Relaxed structures from a DFT study of these cases:
- bis(ethylbenzene)molybdenum adsorbed on Si(100)-(2×1), with one H on each dimer atom
- the reaction Si-H* + Mo(PhEt)2 → Si-Mo(PhEt)(PhEt·H)* (Mo(PhEt)2 = bis(ethylbenzene)molybdenum) on Si(100)-(2×1), with one H on each dimer atom
- the reaction Mo(PhEt)2 → Mo(PhEt)* + PhEt (with further changes of bonds; Mo(PhEt)2 = bis(ethylbenzene)molybdenum) on Si(100)-(2×1), with one H on each dimer atom

They can include metastable forms and reference structures, such as a clean host or a free molecule. Learned potentials proposed many of the starting structures, and made any amorphous part.

A slab (C16H44MoSi56), relaxed in r2SCAN+rVV10 with the first 32 atoms held:
117
Lattice="10.8715 0 0 0 10.8715 0 0 0 32.5" pbc="T T F"
H 0.806 0.806 6.006
H 6.239 0.804 6
H 1.912 1.912 6.006
H 7.35 1.914 6
H 3.524 3.524 6.006
H 8.957 3.522 6
H 4.63 4.63 6.006
H 10.068 4.632 6
H 0.804 6.239 6
H 6.242 6.242 6.006
H 7.348 7.348 6.006
H 1.914 7.35 6
H 3.522 8.957 6
H 8.959 8.959 6.006
H 4.632 10.068 6
H 10.066 10.066 6.006
Si 0 0 6.928
Si 5.436 0 6.928
Si 2.718 2.718 6.928
Si 8.154 2.718 6.928
Si 0 5.436 6.928
Si 5.436 5.436 6.928
Si 2.718 8.154 6.928
Si 8.154 8.154 6.928
Si 4.077 1.359 8.287
Si 9.513 1.359 8.287
Si 1.359 4.077 8.287
Si 6.795 4.077 8.287
Si 4.077 6.795 8.287
Si 9.513 6.795 8.287
Si 1.359 9.513 8.287
Si 6.795 9.513 8.287
Si 8.13 0.024 9.645
Si 5.458 2.695 9.645
Si 10.849 2.741 9.643
Si 8.177 5.412 9.641
Si 2.696 5.458 9.645
Si 0.023 8.131 9.643
Si 5.413 8.178 9.643
Si 2.743 10.849 9.642
Si 1.363 1.362 10.915
Si 4.076 4.075 10.922
Si 6.793 6.792 10.914
Si 9.512 9.512 10.917
Si 6.792 1.359 11.086
Si 9.51 4.075 11.082
Si 1.36 6.795 11.084
Si 4.08 9.516 11.082
Si 0.003 0.004 12.223
Si 2.719 2.715 12.239
Si 5.437 5.436 12.233
Si 8.151 8.149 12.227
Si 5.434 0.002 12.491
Si 8.15 2.72 12.484
Si 10.87 5.433 12.48
Si 2.723 8.157 12.479
Si 9.59 1.283 13.714
Si 4 1.437 13.741
Si 1.43 4.001 13.725
Si 6.715 4.154 13.73
Si 4.155 6.723 13.722
Si 9.435 6.866 13.718
Si 6.872 9.43 13.72
Si 1.29 9.597 13.712
Si 2.201 0.51 14.948
Si 0.499 2.212 14.942
Si 4.916 3.241 14.947
Si 3.216 4.941 14.937
Si 7.649 5.942 14.946
Si 5.945 7.643 14.946
Si 10.377 8.656 14.918
Si 8.672 10.356 14.919
H 2.558 0.131 16.347
H 0.114 2.585 16.338
H 2.84 5.321 16.333
H 8.032 5.565 16.342
H 5.573 8.016 16.345
H 10.772 8.272 16.306
H 8.303 10.712 16.319
H 5.275 2.892 16.352
H 5.787 10.583 16.376
H 7.211 1.522 17.348
C 5.646 0.016 17.408
H 8.598 8.427 17.514
H 10.049 10.437 17.7
H 4.056 9.459 17.789
C 6.454 1.042 17.96
C 4.661 10.257 18.204
H 6.379 4.089 18.458
H 6.701 7.108 18.455
C 8.273 8.606 18.534
H 0.586 8.622 18.728
H 1.422 10.181 18.741
C 10.127 10.339 18.785
C 7.197 7.853 19.067
C 0.566 9.633 19.141
H 10.131 0.482 19.194
C 6.292 1.454 19.307
C 8.93 9.597 19.311
Mo 6.67 10.062 19.273
H 8.113 2.55 19.421
C 6.472 3.948 19.538
C 4.495 10.649 19.554
C 7.108 2.591 19.852
H 7.075 4.767 19.935
H 5.471 4.017 19.968
C 5.305 0.808 20.098
H 0.684 9.554 20.224
H 3.759 10.153 20.175
C 6.768 8.08 20.397
C 8.476 9.826 20.636
H 5.936 7.517 20.803
H 7.22 2.473 20.934
H 5.182 1.099 21.136
C 7.405 9.072 21.181
H 8.952 10.596 21.234
H 7.061 9.27 22.189

A slab (C16H44MoSi56), relaxed in r2SCAN+rVV10 with the first 32 atoms held:
117
Lattice="10.8715 0 0 0 10.8715 0 0 0 32.5" pbc="T T F"
H 0.806 0.806 6.006
H 6.239 0.804 6
H 1.912 1.912 6.006
H 7.35 1.914 6
H 3.524 3.524 6.006
H 8.957 3.522 6
H 4.63 4.63 6.006
H 10.068 4.632 6
H 0.804 6.239 6
H 6.242 6.242 6.006
H 7.348 7.348 6.006
H 1.914 7.35 6
H 3.522 8.957 6
H 8.959 8.959 6.006
H 4.632 10.068 6
H 10.066 10.066 6.006
Si 0 0 6.928
Si 5.436 0 6.928
Si 2.718 2.718 6.928
Si 8.154 2.718 6.928
Si 0 5.436 6.928
Si 5.436 5.436 6.928
Si 2.718 8.154 6.928
Si 8.154 8.154 6.928
Si 4.077 1.359 8.287
Si 9.513 1.359 8.287
Si 1.359 4.077 8.287
Si 6.795 4.077 8.287
Si 4.077 6.795 8.287
Si 9.513 6.795 8.287
Si 1.359 9.513 8.287
Si 6.795 9.513 8.287
Si 8.131 0.024 9.643
Si 5.46 2.695 9.642
Si 10.847 2.741 9.645
Si 8.176 5.413 9.645
Si 2.695 5.459 9.643
Si 0.023 8.13 9.641
Si 5.414 8.176 9.645
Si 2.741 10.849 9.643
Si 1.358 1.359 10.917
Si 4.081 4.08 10.915
Si 6.794 6.793 10.922
Si 9.511 9.509 10.914
Si 6.798 1.363 11.082
Si 9.51 4.076 11.086
Si 1.357 6.793 11.082
Si 4.078 9.513 11.084
Si 2.72 2.722 12.223
Si 5.437 5.433 12.239
Si 8.154 8.154 12.233
Si 10.869 10.866 12.227
Si 5.44 0.003 12.479
Si 8.151 2.72 12.491
Si 10.867 5.437 12.484
Si 2.717 8.15 12.48
Si 9.589 1.276 13.72
Si 4.007 1.443 13.712
Si 1.436 4 13.714
Si 6.717 4.154 13.741
Si 4.148 6.718 13.724
Si 9.432 6.871 13.729
Si 6.873 9.44 13.722
Si 1.281 9.584 13.718
Si 2.222 0.502 14.918
Si 0.517 2.202 14.919
Si 4.918 3.229 14.948
Si 3.217 4.93 14.942
Si 7.635 5.958 14.948
Si 5.934 7.658 14.937
Si 10.367 8.659 14.945
Si 8.662 10.36 14.946
H 2.617 0.118 16.307
H 0.148 2.558 16.318
H 5.274 2.85 16.348
H 2.832 5.304 16.338
H 5.558 8.038 16.333
H 10.749 8.282 16.342
H 8.291 10.733 16.344
H 8.495 2.421 16.374
H 7.994 5.608 16.352
C 8.35 2.722 17.407
H 9.923 4.219 17.363
H 0.42 0.246 17.515
H 1.87 2.256 17.715
H 6.751 1.3 17.773
C 9.16 3.741 17.968
C 7.358 2.093 18.194
H 9.39 9.797 18.445
C 0.09 0.423 18.533
H 9.122 6.778 18.465
H 3.269 0.427 18.733
H 4.113 1.981 18.752
C 1.947 2.15 18.8
C 9.881 10.542 19.06
C 3.255 1.436 19.151
H 1.955 3.161 19.217
C 0.746 1.409 19.317
Mo 9.36 1.881 19.272
C 8.994 4.146 19.317
C 7.187 2.478 19.546
H 10.825 5.222 19.454
C 9.198 6.638 19.546
C 9.815 5.275 19.872
H 8.192 6.72 19.963
H 9.805 7.451 19.95
C 8 3.501 20.099
H 3.374 1.35 20.233
H 6.446 1.982 20.162
C 9.446 10.766 20.388
C 0.287 1.633 20.642
H 8.612 10.202 20.789
H 9.911 5.157 20.955
H 7.874 3.786 21.138
C 10.082 0.881 21.179
H 0.768 2.394 21.248
H 9.739 1.072 22.188

A slab (C16H44MoSi56), relaxed in r2SCAN+rVV10 with the first 32 atoms held:
117
Lattice="10.8715 0 0 0 10.8715 0 0 0 32.5" pbc="T T F"
H 0.806 0.806 6.006
H 6.239 0.804 6
H 1.912 1.912 6.006
H 7.35 1.914 6
H 3.524 3.524 6.006
H 8.957 3.522 6
H 4.63 4.63 6.006
H 10.068 4.632 6
H 0.804 6.239 6
H 6.242 6.242 6.006
H 7.348 7.348 6.006
H 1.914 7.35 6
H 3.522 8.957 6
H 8.959 8.959 6.006
H 4.632 10.068 6
H 10.066 10.066 6.006
Si 0 0 6.928
Si 5.436 0 6.928
Si 2.718 2.718 6.928
Si 8.154 2.718 6.928
Si 0 5.436 6.928
Si 5.436 5.436 6.928
Si 2.718 8.154 6.928
Si 8.154 8.154 6.928
Si 4.077 1.359 8.287
Si 9.513 1.359 8.287
Si 1.359 4.077 8.287
Si 6.795 4.077 8.287
Si 4.077 6.795 8.287
Si 9.513 6.795 8.287
Si 1.359 9.513 8.287
Si 6.795 9.513 8.287
Si 8.125 0.03 9.646
Si 5.463 2.694 9.646
Si 10.849 2.736 9.648
Si 8.172 5.408 9.639
Si 2.7 5.457 9.641
Si 0.023 8.136 9.641
Si 5.414 8.181 9.647
Si 2.742 10.848 9.641
Si 1.367 1.355 10.922
Si 4.083 4.077 10.918
Si 6.788 6.783 10.914
Si 9.512 9.521 10.914
Si 6.792 1.361 11.101
Si 9.487 4.056 11.081
Si 1.365 6.8 11.07
Si 4.091 9.536 11.088
Si 10.867 0.007 12.239
Si 2.744 2.703 12.233
Si 5.439 5.425 12.248
Si 8.15 8.149 12.21
Si 10.859 5.425 12.431
Si 5.426 0.032 12.525
Si 8.123 2.721 12.527
Si 2.733 8.168 12.462
Si 1.412 3.994 13.651
Si 4.146 6.729 13.709
Si 9.446 6.854 13.673
Si 6.876 9.424 13.715
Si 1.309 9.598 13.703
Si 9.576 1.268 13.757
Si 4.032 1.515 13.806
Si 6.653 4.135 13.789
Si 2.211 0.523 14.938
Si 0.511 2.232 14.923
Si 3.145 4.961 14.88
Si 7.671 5.936 14.908
Si 5.954 7.633 14.935
Si 10.421 8.603 14.892
Si 8.713 10.267 14.924
Si 4.877 3.301 15.198
H 6.747 1.515 15.325
H 2.572 5.445 16.176
H 2.524 0.122 16.347
H 0.17 2.676 16.311
H 8.119 5.597 16.295
H 5.592 8.012 16.34
H 10.783 8.219 16.292
C 6.683 1.456 16.406
H 8.376 10.488 16.353
H 4.959 0.131 16.47
H 3.992 2.311 16.796
H 8.257 2.872 16.804
C 5.731 0.638 17.036
H 10.378 0.519 17.225
C 7.572 2.17 17.273
H 4.362 5.741 17.262
Mo 5.379 2.822 17.667
H 6.745 5.546 17.933
C 4.644 5.016 18.012
H 2.672 4.179 18.159
C 10.375 0.464 18.314
C 6.012 4.879 18.362
C 5.777 0.636 18.454
C 8.039 1.453 18.483
C 3.686 4.147 18.536
H 10.028 10.339 18.593
H 0.535 0.585 18.654
H 9.872 2.528 18.655
C 9.472 1.543 18.921
H 4.973 0.135 18.981
C 7.108 0.692 19.084
H 8.451 4.3 19.314
C 4.084 3.115 19.436
C 6.349 4.082 19.516
H 3.356 2.424 19.832
H 7.315 0.091 19.964
H 9.517 1.467 20.012
C 5.397 3.217 20.024
C 7.714 4.213 20.116
H 7.557 6.355 20.455
H 7.959 3.315 20.686
H 5.679 2.532 20.816
C 7.792 5.449 21.016
H 8.795 5.56 21.432
H 7.084 5.374 21.843

A slab (C16H44MoSi56), relaxed in r2SCAN+rVV10 with the first 32 atoms held:
117
Lattice="10.8715 0 0 0 10.8715 0 0 0 32.5" pbc="T T F"
H 0.806 0.806 6.006
H 6.239 0.804 6
H 1.912 1.912 6.006
H 7.35 1.914 6
H 3.524 3.524 6.006
H 8.957 3.522 6
H 4.63 4.63 6.006
H 10.068 4.632 6
H 0.804 6.239 6
H 6.242 6.242 6.006
H 7.348 7.348 6.006
H 1.914 7.35 6
H 3.522 8.957 6
H 8.959 8.959 6.006
H 4.632 10.068 6
H 10.066 10.066 6.006
Si 0 0 6.928
Si 5.436 0 6.928
Si 2.718 2.718 6.928
Si 8.154 2.718 6.928
Si 0 5.436 6.928
Si 5.436 5.436 6.928
Si 2.718 8.154 6.928
Si 8.154 8.154 6.928
Si 4.077 1.359 8.287
Si 9.513 1.359 8.287
Si 1.359 4.077 8.287
Si 6.795 4.077 8.287
Si 4.077 6.795 8.287
Si 9.513 6.795 8.287
Si 1.359 9.513 8.287
Si 6.795 9.513 8.287
Si 8.131 0.024 9.644
Si 5.462 2.694 9.642
Si 10.848 2.741 9.644
Si 8.178 5.411 9.642
Si 2.696 5.459 9.644
Si 0.022 8.133 9.644
Si 5.412 8.176 9.644
Si 2.74 10.849 9.642
Si 1.358 1.358 10.918
Si 4.081 4.075 10.914
Si 6.794 6.79 10.915
Si 9.513 9.516 10.92
Si 6.796 1.361 11.085
Si 9.512 4.077 11.085
Si 1.358 6.797 11.082
Si 4.073 9.512 11.082
Si -0.001 0.004 12.238
Si 2.722 2.716 12.225
Si 5.438 5.43 12.232
Si 8.153 8.15 12.223
Si 5.432 0 12.477
Si 8.154 2.72 12.489
Si 0 5.439 12.482
Si 2.714 8.155 12.486
Si 9.59 1.288 13.733
Si 3.999 1.434 13.721
Si 1.442 4.002 13.711
Si 6.719 4.153 13.734
Si 4.151 6.712 13.717
Si 9.435 6.875 13.721
Si 6.865 9.432 13.707
Si 1.278 9.59 13.731
Si 2.211 0.51 14.944
Si 0.517 2.223 14.938
Si 4.925 3.219 14.942
Si 3.226 4.925 14.94
Si 7.649 5.95 14.943
Si 5.937 7.644 14.928
Si 10.353 8.666 14.944
Si 8.645 10.363 14.925
H 2.59 0.133 16.341
H 0.17 2.639 16.328
H 5.294 2.82 16.335
H 2.843 5.304 16.334
H 8.043 5.587 16.336
H 5.536 8.023 16.316
H 10.72 8.29 16.344
H 8.216 10.727 16.306
H 7.95 2.426 16.466
H 5.801 10.346 17.202
H 9.674 0.961 17.539
C 8.145 2.505 17.532
H 7.692 8.849 17.556
H 6.666 4.061 17.865
H 4.316 1.291 18.06
C 9.121 1.675 18.139
C 7.424 3.434 18.319
C 5.84 10.625 18.25
H 5.972 7.34 18.614
C 7.583 8.799 18.643
C 4.996 0.785 18.736
H 7.588 6.625 18.69
H 1.199 1.676 18.867
C 6.97 7.454 19.041
H 8.589 8.881 19.064
C 6.747 9.957 19.115
Mo 7.149 1.357 19.233
C 9.388 1.753 19.529
C 7.671 3.516 19.71
H 10.461 10.792 19.662
C 0.986 1.543 19.93
C 10.478 0.91 20.129
C 5.048 1.159 20.1
H 6.879 7.376 20.127
C 8.649 2.68 20.31
H 7.106 4.212 20.319
H 1.771 0.915 20.356
H 1.035 2.526 20.404
H 4.415 1.957 20.468
C 6.803 10.358 20.476
C 5.957 0.512 20.971
H 7.509 9.873 21.142
H 10.281 0.763 21.194
H 8.83 2.742 21.377
H 6.021 0.813 22.01

A slab (C16H44MoSi56), relaxed in r2SCAN+rVV10 with the first 32 atoms held:
117
Lattice="10.8715 0 0 0 10.8715 0 0 0 32.5" pbc="T T F"
H 0.806 0.806 6.006
H 6.239 0.804 6
H 1.912 1.912 6.006
H 7.35 1.914 6
H 3.524 3.524 6.006
H 8.957 3.522 6
H 4.63 4.63 6.006
H 10.068 4.632 6
H 0.804 6.239 6
H 6.242 6.242 6.006
H 7.348 7.348 6.006
H 1.914 7.35 6
H 3.522 8.957 6
H 8.959 8.959 6.006
H 4.632 10.068 6
H 10.066 10.066 6.006
Si 0 0 6.928
Si 5.436 0 6.928
Si 2.718 2.718 6.928
Si 8.154 2.718 6.928
Si 0 5.436 6.928
Si 5.436 5.436 6.928
Si 2.718 8.154 6.928
Si 8.154 8.154 6.928
Si 4.077 1.359 8.287
Si 9.513 1.359 8.287
Si 1.359 4.077 8.287
Si 6.795 4.077 8.287
Si 4.077 6.795 8.287
Si 9.513 6.795 8.287
Si 1.359 9.513 8.287
Si 6.795 9.513 8.287
Si 8.131 0.024 9.642
Si 5.46 2.696 9.642
Si 10.848 2.741 9.645
Si 8.176 5.414 9.645
Si 2.695 5.459 9.642
Si 0.023 8.13 9.641
Si 5.414 8.176 9.645
Si 2.741 10.849 9.644
Si 1.359 1.359 10.917
Si 4.081 4.08 10.915
Si 6.794 6.794 10.923
Si 9.511 9.51 10.913
Si 6.798 1.363 11.082
Si 9.51 4.077 11.086
Si 1.357 6.793 11.081
Si 4.079 9.513 11.084
Si 2.721 2.723 12.224
Si 5.437 5.434 12.239
Si 8.155 8.156 12.234
Si 10.87 10.867 12.226
Si 5.442 0.004 12.479
Si 8.152 2.72 12.491
Si 10.868 5.438 12.484
Si 2.717 8.15 12.479
Si 9.591 1.277 13.72
Si 4.009 1.443 13.712
Si 1.437 4.001 13.715
Si 6.718 4.155 13.741
Si 4.148 6.719 13.726
Si 9.433 6.873 13.729
Si 6.874 9.443 13.725
Si 1.282 9.584 13.716
Si 2.224 0.502 14.916
Si 0.519 2.202 14.919
Si 4.921 3.229 14.948
Si 3.217 4.93 14.945
Si 7.634 5.961 14.945
Si 5.934 7.659 14.937
Si 10.369 8.66 14.945
Si 8.666 10.362 14.95
H 2.619 0.115 16.304
H 0.151 2.553 16.319
H 5.281 2.851 16.347
H 2.832 5.3 16.341
H 5.56 8.037 16.334
H 10.754 8.281 16.34
H 8.503 2.426 16.355
H 7.991 5.616 16.35
H 8.303 10.738 16.351
H 9.934 4.246 17.299
C 8.367 2.743 17.385
H 0.462 0.295 17.513
H 1.91 2.311 17.683
H 6.777 1.322 17.79
C 9.179 3.775 17.92
C 7.385 2.124 18.192
H 9.128 6.821 18.364
C 0.136 0.483 18.531
H 9.441 9.851 18.465
H 3.324 0.509 18.724
H 4.154 2.072 18.733
C 1.987 2.221 18.769
C 3.299 1.521 19.132
C 9.932 10.603 19.071
H 1.988 3.239 19.171
C 0.79 1.482 19.299
Mo 9.399 1.942 19.255
C 9.022 4.204 19.262
H 10.848 5.291 19.363
C 9.216 6.701 19.446
C 7.225 2.532 19.538
C 9.843 5.347 19.789
H 9.823 7.523 19.83
H 8.213 6.785 19.871
C 8.037 3.57 20.065
H 3.415 1.447 20.216
H 6.491 2.044 20.169
C 9.501 10.841 20.398
C 0.332 1.724 20.621
H 8.672 10.278 20.809
H 9.95 5.249 20.873
H 7.918 3.876 21.099
C 10.134 0.972 21.172
H 0.807 2.499 21.213
H 9.79 1.177 22.179

A slab (C16H44MoSi56), relaxed in r2SCAN+rVV10 with the first 32 atoms held:
117
Lattice="10.8715 0 0 0 10.8715 0 0 0 32.5" pbc="T T F"
H 0.806 0.806 6.006
H 6.239 0.804 6
H 1.912 1.912 6.006
H 7.35 1.914 6
H 3.524 3.524 6.006
H 8.957 3.522 6
H 4.63 4.63 6.006
H 10.068 4.632 6
H 0.804 6.239 6
H 6.242 6.242 6.006
H 7.348 7.348 6.006
H 1.914 7.35 6
H 3.522 8.957 6
H 8.959 8.959 6.006
H 4.632 10.068 6
H 10.066 10.066 6.006
Si 0 0 6.928
Si 5.436 0 6.928
Si 2.718 2.718 6.928
Si 8.154 2.718 6.928
Si 0 5.436 6.928
Si 5.436 5.436 6.928
Si 2.718 8.154 6.928
Si 8.154 8.154 6.928
Si 4.077 1.359 8.287
Si 9.513 1.359 8.287
Si 1.359 4.077 8.287
Si 6.795 4.077 8.287
Si 4.077 6.795 8.287
Si 9.513 6.795 8.287
Si 1.359 9.513 8.287
Si 6.795 9.513 8.287
Si 8.131 0.023 9.643
Si 5.458 2.695 9.642
Si 10.849 2.74 9.643
Si 8.177 5.413 9.643
Si 2.695 5.459 9.643
Si 0.024 8.13 9.642
Si 5.413 8.178 9.643
Si 2.741 10.849 9.644
Si 1.358 1.358 10.92
Si 4.075 4.075 10.916
Si 6.795 6.796 10.916
Si 9.514 9.513 10.915
Si 6.793 1.358 11.082
Si 9.513 4.076 11.082
Si 1.36 6.795 11.083
Si 4.077 9.513 11.085
Si 2.718 2.717 12.232
Si 5.434 5.436 12.226
Si 8.156 8.155 12.228
Si -0.001 10.868 12.232
Si 5.435 0.002 12.485
Si 8.153 2.715 12.481
Si 0.001 5.435 12.48
Si 2.718 8.155 12.485
Si 9.585 1.278 13.722
Si 4 1.438 13.727
Si 1.434 4 13.722
Si 6.715 4.152 13.715
Si 4.154 6.716 13.72
Si 9.439 6.872 13.717
Si 6.876 9.438 13.721
Si 1.282 9.589 13.728
Si 2.209 0.51 14.944
Si 0.502 2.209 14.932
Si 4.931 3.229 14.941
Si 3.223 4.93 14.94
Si 7.648 5.941 14.924
Si 5.946 7.646 14.931
Si 10.366 8.656 14.943
Si 8.665 10.359 14.945
H 2.584 0.138 16.342
H 0.104 2.586 16.32
H 5.326 2.863 16.334
H 2.833 5.322 16.328
H 8.024 5.55 16.315
H 5.566 8.031 16.323
H 10.739 8.272 16.339
H 8.292 10.73 16.344
H 8.267 3.069 16.988
H 5.572 5.596 17.408
H 6.605 1.312 17.605
H 9.847 4.743 17.619
C 8.13 2.798 18.03
H 7.516 6.979 18.004
H 3.975 3.796 18.072
C 7.187 1.8 18.377
H 0.696 3.044 18.422
C 5.491 5.303 18.451
H 1.238 4.712 18.646
C 9.948 4.476 18.674
H 5.622 8.521 18.677
C 4.582 4.285 18.826
C 8.897 3.459 19.027
C 0.495 3.974 18.956
C 7.212 7.086 19.049
H 7.206 9.259 18.95
H 9.774 5.394 19.246
C 6.543 8.447 19.258
C 6.308 5.947 19.422
Mo 6.664 3.685 19.555
H 8.126 7.034 19.65
C 7 1.444 19.735
H 6.269 0.69 20.003
H 0.638 3.783 20.021
C 4.487 3.88 20.178
H 6.287 8.596 20.31
C 8.692 3.096 20.387
H 3.809 3.083 20.46
C 7.759 2.09 20.742
C 6.187 5.543 20.778
H 9.259 3.6 21.162
C 5.291 4.514 21.159
H 6.814 6.015 21.528
H 7.611 1.832 21.783
H 5.235 4.2 22.194

A slab (C8H34MoSi56), relaxed in r2SCAN+rVV10 with the first 32 atoms held:
99
Lattice="10.8715 0 0 0 10.8715 0 0 0 32.5" pbc="T T F"
H 0.806 0.806 6.005
H 6.239 0.804 6
H 1.912 1.912 6.005
H 7.35 1.914 6
H 3.524 3.524 6.005
H 8.957 3.522 6
H 4.63 4.63 6.005
H 10.068 4.632 6
H 0.804 6.239 6
H 6.242 6.242 6.005
H 7.348 7.348 6.005
H 1.914 7.35 6
H 3.522 8.957 6
H 8.959 8.959 6.005
H 4.632 10.068 6
H 10.066 10.066 6.005
Si 0 0 6.928
Si 5.436 0 6.928
Si 2.718 2.718 6.928
Si 8.154 2.718 6.928
Si 0 5.436 6.928
Si 5.436 5.436 6.928
Si 2.718 8.154 6.928
Si 8.154 8.154 6.928
Si 4.077 1.359 8.287
Si 9.513 1.359 8.287
Si 1.359 4.077 8.287
Si 6.795 4.077 8.287
Si 4.077 6.795 8.287
Si 9.513 6.795 8.287
Si 1.359 9.513 8.287
Si 6.795 9.513 8.287
Si 8.141 0.016 9.642
Si 5.443 2.7 9.635
Si 10.855 2.732 9.642
Si 8.174 5.427 9.635
Si 2.694 5.457 9.644
Si 5.415 8.177 9.644
Si 0.023 8.13 9.652
Si 2.74 10.849 9.651
Si 1.354 1.349 10.939
Si 4.066 4.075 10.928
Si 6.798 6.803 10.926
Si 9.524 9.518 10.939
Si 6.783 1.358 11.046
Si 9.515 4.088 11.048
Si 1.358 6.782 11.09
Si 4.087 9.512 11.087
Si 5.443 5.429 12.233
Si 2.712 2.711 12.255
Si 8.163 8.158 12.252
Si 0.022 10.851 12.287
Si 8.124 2.748 12.401
Si 5.464 0.001 12.477
Si 0.001 5.403 12.486
Si 2.732 8.138 12.479
Si 9.524 1.345 13.653
Si 4.034 1.426 13.714
Si 6.728 4.143 13.722
Si 4.161 6.709 13.72
Si 9.448 6.841 13.718
Si 1.319 9.555 13.747
Si 1.4 3.958 13.771
Si 6.905 9.47 13.755
Si 2.264 0.488 14.927
Si 0.497 2.107 14.942
Si 4.942 3.218 14.94
Si 3.227 4.912 14.938
Si 7.646 5.938 14.934
Si 5.955 7.653 14.936
Si 10.381 8.62 14.924
Si 8.747 10.372 14.929
H 7.756 1.753 15.579
H 9.17 3.105 15.57
Mo 9.327 1.531 16.229
H 2.655 0.125 16.328
H 5.302 2.853 16.345
H 2.898 5.31 16.342
H 8.002 5.577 16.341
H 5.571 8.002 16.34
H 10.743 8.247 16.332
H 10.661 4.837 16.554
C 0.027 4.923 17.616
H 1.023 4.506 17.772
H 0.619 10.717 17.76
C 10.624 0.481 17.88
H 0.074 5.983 17.87
C 10.783 1.898 18.029
H 0.909 2.314 18.005
H 9.205 9.726 17.963
C 9.339 10.799 18.02
H 7.226 0.346 18.116
C 8.221 0.768 18.128
C 8.378 2.184 18.187
C 9.68 2.746 18.237
H 7.512 2.824 18.283
H 8.869 4.699 18.287
C 9.839 4.227 18.458
H 10.066 4.366 19.523
